Relaxed structures from a DFT study of the etch step (*Ge)(*Si)GeCl2 + Cl2(g) → (*Si)GeCl3 + *GeCl (Cl2 breaking the Ge-Ge back bond; once the site has reacted with 1 Cl2) on Si0.5Ge0.5(100)-(2×1), with one Cl on each dimer atom

They can include metastable forms, forms that only their symmetry keeps from distorting, and reference structures, such as a clean host or a free molecule. Many lattices were held, and may come from another functional. Learned potentials proposed many of the starting structures, and made any amorphous part.

A slab (12 Cl, 28 Ge, 16 H and 28 Si atoms), relaxed in r2SCAN+rVV10 with the first 32 atoms held:
84
Lattice="11.0667 0 0 0 11.0667 0 0 0 30" pbc="T T F"
H 3.596 0.844 6.008
H 9.13 0.837 6.005
H 4.705 1.918 6.013
H 10.255 1.961 6.027
H 0.814 3.578 6.035
H 6.37 3.603 6.013
H 1.926 4.693 6.019
H 7.489 4.716 6.039
H 9.122 6.337 6.039
H 3.593 6.367 6
H 4.722 7.495 6.027
H 10.248 7.492 6.04
H 0.82 9.111 6.042
H 6.348 9.117 6.04
H 1.931 10.231 6.012
H 7.464 10.232 6.009
Ge 2.767 0 6.954
Ge 8.3 0 6.954
Si 0 2.767 6.954
Ge 5.533 2.767 6.954
Ge 2.767 5.533 6.954
Si 8.3 5.533 6.954
Si 0 8.3 6.954
Si 5.533 8.3 6.954
Si 1.383 1.383 8.337
Ge 6.917 1.383 8.337
Si 4.15 4.15 8.337
Ge 9.683 4.15 8.337
Si 1.383 6.917 8.337
Si 6.917 6.917 8.337
Ge 4.15 9.683 8.337
Ge 9.683 9.683 8.337
Si 2.718 2.818 9.679
Si 0.053 5.51 9.731
Ge 5.528 5.538 9.716
Ge 2.743 8.277 9.742
Si 8.291 8.276 9.67
Si 5.524 11.056 9.697
Ge 0.007 0.046 9.759
Ge 8.331 2.748 9.782
Ge 4.107 1.399 10.999
Si 6.937 4.177 11.056
Ge 9.68 6.906 11.053
Ge 6.899 9.639 11.064
Si 1.395 9.701 11.077
Si 9.736 1.416 11.213
Si 1.369 4.116 11.18
Ge 4.135 6.905 11.217
Ge 5.502 2.834 12.368
Si 8.292 5.5 12.403
Si 2.791 11.025 12.381
Ge 8.26 0.019 12.484
Si 5.605 8.254 12.55
Ge 11.033 8.402 12.458
Si 0.084 2.693 12.639
Ge 2.693 5.531 12.679
Si 4.302 9.811 13.709
Ge 6.861 1.467 13.843
Si 1.462 1.13 13.923
Ge 9.712 4.219 13.903
Si 6.913 6.757 13.851
Si 9.552 9.673 13.858
Ge 4.169 4.079 14.006
Ge 1.26 7.067 14.044
Si 5.144 0.451 15.1
Ge 7.793 3.306 15.131
Ge 8.679 7.77 15.077
Ge 3.301 2.098 15.173
Si 6.046 4.999 15.18
Si 10.482 6.092 15.21
Ge 2.875 8.618 15.152
Si 10.982 10.876 15.237
Cl 4.078 7.226 16.261
Cl 10.403 1.394 16.373
Cl 11.027 9.343 16.663
Cl 2.792 10.181 16.727
Cl 5.958 11 16.9
Cl 7.94 8.139 17.083
Cl 2.807 2.645 17.21
Cl 5.861 5.184 17.214
Cl 10.817 5.561 17.15
Cl 7.989 2.895 17.258
Cl 2.745 6.231 18.843
Cl 1.729 5.29 20.282

A slab (12 Cl, 28 Ge, 16 H and 28 Si atoms), relaxed in r2SCAN+rVV10 with the first 32 atoms held:
84
Lattice="11.0667 0 0 0 11.0667 0 0 0 30" pbc="T T F"
H 3.596 0.844 6.008
H 9.13 0.837 6.005
H 4.705 1.918 6.013
H 10.255 1.961 6.027
H 0.814 3.578 6.035
H 6.37 3.603 6.013
H 1.926 4.693 6.019
H 7.489 4.716 6.039
H 9.122 6.337 6.039
H 3.593 6.367 6
H 4.722 7.495 6.027
H 10.248 7.492 6.04
H 0.82 9.111 6.042
H 6.348 9.117 6.04
H 1.931 10.231 6.012
H 7.464 10.232 6.009
Ge 2.767 0 6.954
Ge 8.3 0 6.954
Si 0 2.767 6.954
Ge 5.533 2.767 6.954
Ge 2.767 5.533 6.954
Si 8.3 5.533 6.954
Si 0 8.3 6.954
Si 5.533 8.3 6.954
Si 1.383 1.383 8.337
Ge 6.917 1.383 8.337
Si 4.15 4.15 8.337
Ge 9.683 4.15 8.337
Si 1.383 6.917 8.337
Si 6.917 6.917 8.337
Ge 4.15 9.683 8.337
Ge 9.683 9.683 8.337
Si 2.721 2.813 9.684
Si 0.054 5.507 9.729
Ge 5.534 5.534 9.718
Ge 2.744 8.277 9.743
Si 8.289 8.278 9.666
Si 5.523 11.058 9.7
Ge 0.011 0.047 9.759
Ge 8.333 2.747 9.783
Ge 4.106 1.393 11.016
Ge 9.675 6.902 11.04
Si 6.939 4.171 11.061
Ge 6.905 9.646 11.064
Si 1.402 9.706 11.076
Si 9.74 1.418 11.214
Si 1.371 4.115 11.179
Ge 4.14 6.904 11.215
Ge 5.5 2.839 12.38
Si 8.296 5.499 12.401
Ge 11.017 8.412 12.43
Si 2.802 11.006 12.406
Ge 8.261 0.028 12.491
Si 5.613 8.256 12.545
Si 0.086 2.694 12.642
Ge 2.693 5.538 12.678
Si 4.316 9.783 13.745
Si 6.921 6.764 13.843
Si 1.466 1.13 13.929
Ge 6.863 1.473 13.855
Ge 9.714 4.223 13.909
Si 9.556 9.675 13.855
Ge 4.168 4.091 14.018
Ge 1.243 7.09 14.002
Si 5.148 0.45 15.112
Ge 7.792 3.32 15.137
Ge 8.687 7.772 15.075
Ge 3.308 2.101 15.174
Si 6.049 5.022 15.181
Si 10.501 6.101 15.199
Ge 2.861 8.581 15.163
Si 10.988 10.872 15.239
Cl 3.818 7.074 16.339
Cl 10.382 1.38 16.377
Cl 11.042 9.338 16.667
Cl 2.811 10.181 16.712
Cl 5.954 11.042 16.929
Cl 10.913 5.584 17.131
Cl 7.933 8.177 17.069
Cl 2.819 2.629 17.223
Cl 5.9 5.255 17.212
Cl 8.003 2.935 17.269
Cl 2.662 5.719 19.424
Cl 1.957 7.578 19.405

A slab (12 Cl, 28 Ge, 16 H and 28 Si atoms), relaxed in r2SCAN+rVV10 with the first 32 atoms held:
84
Lattice="11.0667 0 0 0 11.0667 0 0 0 30" pbc="T T F"
H 3.596 0.844 6.008
H 9.13 0.837 6.005
H 4.705 1.918 6.013
H 10.255 1.961 6.027
H 0.814 3.578 6.035
H 6.37 3.603 6.013
H 1.926 4.693 6.019
H 7.489 4.716 6.039
H 9.122 6.337 6.039
H 3.593 6.367 6
H 4.722 7.495 6.027
H 10.248 7.492 6.04
H 0.82 9.111 6.042
H 6.348 9.117 6.04
H 1.931 10.231 6.012
H 7.464 10.232 6.009
Ge 2.767 0 6.954
Ge 8.3 0 6.954
Si 0 2.767 6.954
Ge 5.533 2.767 6.954
Ge 2.767 5.533 6.954
Si 8.3 5.533 6.954
Si 0 8.3 6.954
Si 5.533 8.3 6.954
Si 1.383 1.383 8.337
Ge 6.917 1.383 8.337
Si 4.15 4.15 8.337
Ge 9.683 4.15 8.337
Si 1.383 6.917 8.337
Si 6.917 6.917 8.337
Ge 4.15 9.683 8.337
Ge 9.683 9.683 8.337
Si 2.722 2.803 9.694
Si 0.058 5.504 9.722
Ge 5.534 5.534 9.717
Ge 2.745 8.277 9.74
Si 8.283 8.283 9.661
Si 5.517 11.065 9.701
Ge 0.012 0.051 9.762
Ge 8.331 2.748 9.784
Ge 4.099 1.378 11.045
Ge 9.673 6.9 11.015
Si 6.936 4.171 11.063
Si 1.411 9.71 11.074
Ge 6.906 9.662 11.057
Si 9.739 1.424 11.219
Si 1.369 4.115 11.178
Ge 4.138 6.904 11.213
Ge 5.491 2.849 12.39
Si 8.31 5.501 12.386
Ge 11.005 8.414 12.393
Ge 8.252 0.044 12.496
Si 5.617 8.269 12.525
Si 2.805 10.971 12.451
Si 0.083 2.702 12.65
Ge 2.683 5.541 12.673
Si 6.937 6.786 13.797
Si 4.33 9.732 13.807
Si 9.563 9.674 13.825
Si 1.464 1.136 13.939
Ge 6.848 1.483 13.868
Ge 9.705 4.234 13.92
Ge 4.155 4.108 14.031
Ge 1.217 7.099 13.969
Si 5.143 0.449 15.135
Ge 7.762 3.352 15.14
Si 6.046 5.079 15.147
Ge 8.685 7.793 15.06
Ge 3.303 2.104 15.183
Si 10.492 6.12 15.203
Ge 2.839 8.507 15.208
Si 10.961 10.892 15.22
Cl 10.226 1.395 16.289
Cl 3.37 6.852 16.496
Cl 11.054 9.413 16.685
Cl 2.869 10.107 16.741
Cl 5.956 0.058 16.966
Cl 7.938 8.294 17.031
Cl 5.968 5.495 17.144
Cl 10.902 5.645 17.146
Cl 2.798 2.611 17.229
Cl 7.948 3.029 17.286
Cl 3.323 7.639 19.501
Cl 3.266 8.048 21.454

A slab (12 Cl, 28 Ge, 16 H and 28 Si atoms), relaxed in r2SCAN+rVV10 with the first 32 atoms held:
84
Lattice="11.0667 0 0 0 11.0667 0 0 0 30" pbc="T T F"
H 3.596 0.844 6.008
H 9.13 0.837 6.005
H 4.705 1.918 6.013
H 10.255 1.961 6.027
H 0.814 3.578 6.035
H 6.37 3.603 6.013
H 1.926 4.693 6.019
H 7.489 4.716 6.039
H 9.122 6.337 6.039
H 3.593 6.367 6
H 4.722 7.495 6.027
H 10.248 7.492 6.04
H 0.82 9.111 6.042
H 6.348 9.117 6.04
H 1.931 10.231 6.012
H 7.464 10.232 6.009
Ge 2.767 0 6.954
Ge 8.3 0 6.954
Si 0 2.767 6.954
Ge 5.533 2.767 6.954
Ge 2.767 5.533 6.954
Si 8.3 5.533 6.954
Si 0 8.3 6.954
Si 5.533 8.3 6.954
Si 1.383 1.383 8.337
Ge 6.917 1.383 8.337
Si 4.15 4.15 8.337
Ge 9.683 4.15 8.337
Si 1.383 6.917 8.337
Si 6.917 6.917 8.337
Ge 4.15 9.683 8.337
Ge 9.683 9.683 8.337
Si 2.725 2.804 9.672
Si 0.056 5.522 9.687
Ge 5.531 5.538 9.742
Ge 2.763 8.268 9.742
Si 8.263 8.292 9.689
Si 5.538 11.05 9.699
Ge 11.063 0.049 9.763
Ge 8.319 2.755 9.785
Ge 4.117 1.374 10.998
Ge 9.688 6.895 11.004
Si 1.374 4.153 11.108
Si 6.938 4.169 11.093
Ge 6.865 9.648 11.133
Si 1.408 9.699 11.05
Si 9.703 1.414 11.219
Ge 4.151 6.92 11.255
Ge 5.536 2.757 12.394
Si 8.322 5.529 12.394
Ge 0.016 8.344 12.392
Si 2.761 11.03 12.383
Si 0.035 2.809 12.531
Ge 8.28 11.057 12.564
Ge 2.72 5.476 12.653
Si 5.539 8.31 12.669
Si 1.457 1.354 13.733
Si 7.007 6.825 13.84
Si 9.697 9.623 13.828
Ge 9.661 4.207 13.922
Si 4.102 9.811 13.893
Ge 6.835 1.398 13.952
Ge 4.249 4.067 13.995
Ge 1.232 6.96 13.986
Si 11.053 0.048 14.976
Ge 3.242 2.164 15.142
Cl 4.252 6.873 15.133
Ge 8.794 7.803 15.118
Si 5.011 0.463 15.177
Ge 7.75 3.291 15.182
Si 6.132 5.068 15.165
Si 10.503 6.038 15.22
Ge 2.697 8.43 15.364
Cl 9.937 1.304 16.115
Cl 0.972 10.131 16.5
Cl 2.507 2.55 17.141
Cl 11.006 5.559 17.14
Cl 8.271 8.496 17.103
Cl 5.461 10.973 17.088
Cl 6.055 5.547 17.176
Cl 7.867 2.941 17.34
Cl 2.956 8.253 17.53
Cl 3.615 5.169 19.162
Cl 1.945 4.806 20.188

A slab (12 Cl, 28 Ge, 16 H and 28 Si atoms), relaxed in r2SCAN+rVV10 with the first 32 atoms held:
84
Lattice="11.0667 0 0 0 11.0667 0 0 0 30" pbc="T T F"
H 3.596 0.844 6.008
H 9.13 0.837 6.005
H 4.705 1.918 6.013
H 10.255 1.961 6.027
H 0.814 3.578 6.035
H 6.37 3.603 6.013
H 1.926 4.693 6.019
H 7.489 4.716 6.039
H 9.122 6.337 6.039
H 3.593 6.367 6
H 4.722 7.495 6.027
H 10.248 7.492 6.04
H 0.82 9.111 6.042
H 6.348 9.117 6.04
H 1.931 10.231 6.012
H 7.464 10.232 6.009
Ge 2.767 0 6.954
Ge 8.3 0 6.954
Si 0 2.767 6.954
Ge 5.533 2.767 6.954
Ge 2.767 5.533 6.954
Si 8.3 5.533 6.954
Si 0 8.3 6.954
Si 5.533 8.3 6.954
Si 1.383 1.383 8.337
Ge 6.917 1.383 8.337
Si 4.15 4.15 8.337
Ge 9.683 4.15 8.337
Si 1.383 6.917 8.337
Si 6.917 6.917 8.337
Ge 4.15 9.683 8.337
Ge 9.683 9.683 8.337
Si 5.517 -0.001 9.701
Si 2.722 2.802 9.695
Si 0.058 5.504 9.721
Ge 5.533 5.535 9.716
Ge 2.745 8.277 9.739
Si 8.283 8.283 9.661
Ge 0.012 0.051 9.762
Ge 8.331 2.748 9.783
Ge 4.098 1.376 11.047
Ge 9.674 6.899 11.016
Si 6.935 4.17 11.061
Si 1.411 9.709 11.075
Ge 6.905 9.663 11.056
Si 9.739 1.424 11.217
Si 1.367 4.114 11.178
Ge 4.137 6.905 11.211
Ge 5.49 2.849 12.39
Si 8.309 5.499 12.384
Ge 11.006 8.413 12.394
Ge 8.252 0.045 12.494
Si 5.616 8.268 12.523
Si 2.804 10.969 12.455
Si 0.082 2.701 12.65
Ge 2.681 5.542 12.67
Si 6.936 6.785 13.793
Si 4.33 9.728 13.812
Si 9.561 9.674 13.822
Si 1.46 1.134 13.942
Ge 6.849 1.484 13.868
Ge 9.704 4.233 13.92
Ge 4.152 4.107 14.028
Ge 1.219 7.099 13.971
Si 5.143 0.449 15.133
Ge 7.761 3.354 15.14
Si 6.042 5.079 15.144
Ge 8.684 7.792 15.055
Ge 3.303 2.104 15.181
Si 10.491 6.12 15.201
Ge 2.838 8.507 15.217
Si 10.958 10.885 15.222
Cl 10.217 1.375 16.305
Cl 3.353 6.874 16.536
Cl 11.055 9.389 16.672
Cl 2.856 10.135 16.727
Cl 5.954 0.064 16.966
Cl 7.932 8.294 17.025
Cl 5.954 5.494 17.14
Cl 10.895 5.645 17.145
Cl 2.807 2.613 17.229
Cl 7.951 3.038 17.286
Cl 3.329 7.718 19.528
Cl 3.273 8.116 21.484

A slab (12 Cl, 28 Ge, 16 H and 28 Si atoms), relaxed in r2SCAN+rVV10 with the first 32 atoms held:
84
Lattice="11.0667 0 0 0 11.0667 0 0 0 30" pbc="T T F"
H 3.596 0.844 6.008
H 9.13 0.837 6.005
H 4.705 1.918 6.013
H 10.255 1.961 6.027
H 0.814 3.578 6.035
H 6.37 3.603 6.013
H 1.926 4.693 6.019
H 7.489 4.716 6.039
H 9.122 6.337 6.039
H 3.593 6.367 6
H 4.722 7.495 6.027
H 10.248 7.492 6.04
H 0.82 9.111 6.042
H 6.348 9.117 6.04
H 1.931 10.231 6.012
H 7.464 10.232 6.009
Ge 2.767 0 6.954
Ge 8.3 0 6.954
Si 0 2.767 6.954
Ge 5.533 2.767 6.954
Ge 2.767 5.533 6.954
Si 8.3 5.533 6.954
Si 0 8.3 6.954
Si 5.533 8.3 6.954
Si 1.383 1.383 8.337
Ge 6.917 1.383 8.337
Si 4.15 4.15 8.337
Ge 9.683 4.15 8.337
Si 1.383 6.917 8.337
Si 6.917 6.917 8.337
Ge 4.15 9.683 8.337
Ge 9.683 9.683 8.337
Si 2.748 2.738 9.653
Si 0.034 5.518 9.691
Ge 5.525 5.572 9.721
Ge 2.757 8.296 9.746
Si 8.256 8.297 9.711
Si 5.523 11.04 9.714
Ge 0.021 0.044 9.772
Ge 8.331 2.759 9.78
Si 1.322 4.022 11.003
Si 6.96 4.227 11.038
Ge 9.706 6.933 11.048
Ge 4.115 1.332 11.066
Si 1.469 9.751 11.105
Si 9.703 1.389 11.205
Ge 4.16 6.969 11.246
Ge 6.816 9.633 11.168
Ge 5.571 2.817 12.305
Ge 2.706 5.362 12.364
Si 8.264 5.6 12.408
Ge 0.067 8.414 12.433
Ge 8.259 11.057 12.53
Si 0.025 2.739 12.559
Si 2.793 11.009 12.581
Si 5.481 8.356 12.8
Ge 1.239 6.689 13.735
Ge 4.197 4.117 13.81
Ge 9.63 4.215 13.83
Si 9.65 9.653 13.836
Si 1.422 1.315 13.898
Ge 6.878 1.501 13.859
Si 6.945 6.876 13.941
Si 4.177 9.868 14.219
Ge 3.251 2.316 15.128
Ge 7.744 3.409 15.123
Si 5.964 5.083 15.09
Si 10.528 5.986 15.123
Ge 8.853 7.767 15.121
Si 11.059 10.95 15.128
Si 5.128 0.733 15.225
Cl 2.965 6.859 15.151
Cl 0.804 9.296 16.09
Cl 10.134 0.998 16.552
Ge 3.614 9.149 16.581
Cl 5.733 8.693 16.839
Cl 6.104 0.851 17.03
Cl 2.608 3.16 17.013
Cl 5.429 5.374 17.033
Cl 0.079 5.597 17.014
Cl 8.268 3.449 17.233
Cl 8.747 8.257 17.231
Cl 3.106 11.037 17.578
Cl 2.83 7.854 18.142
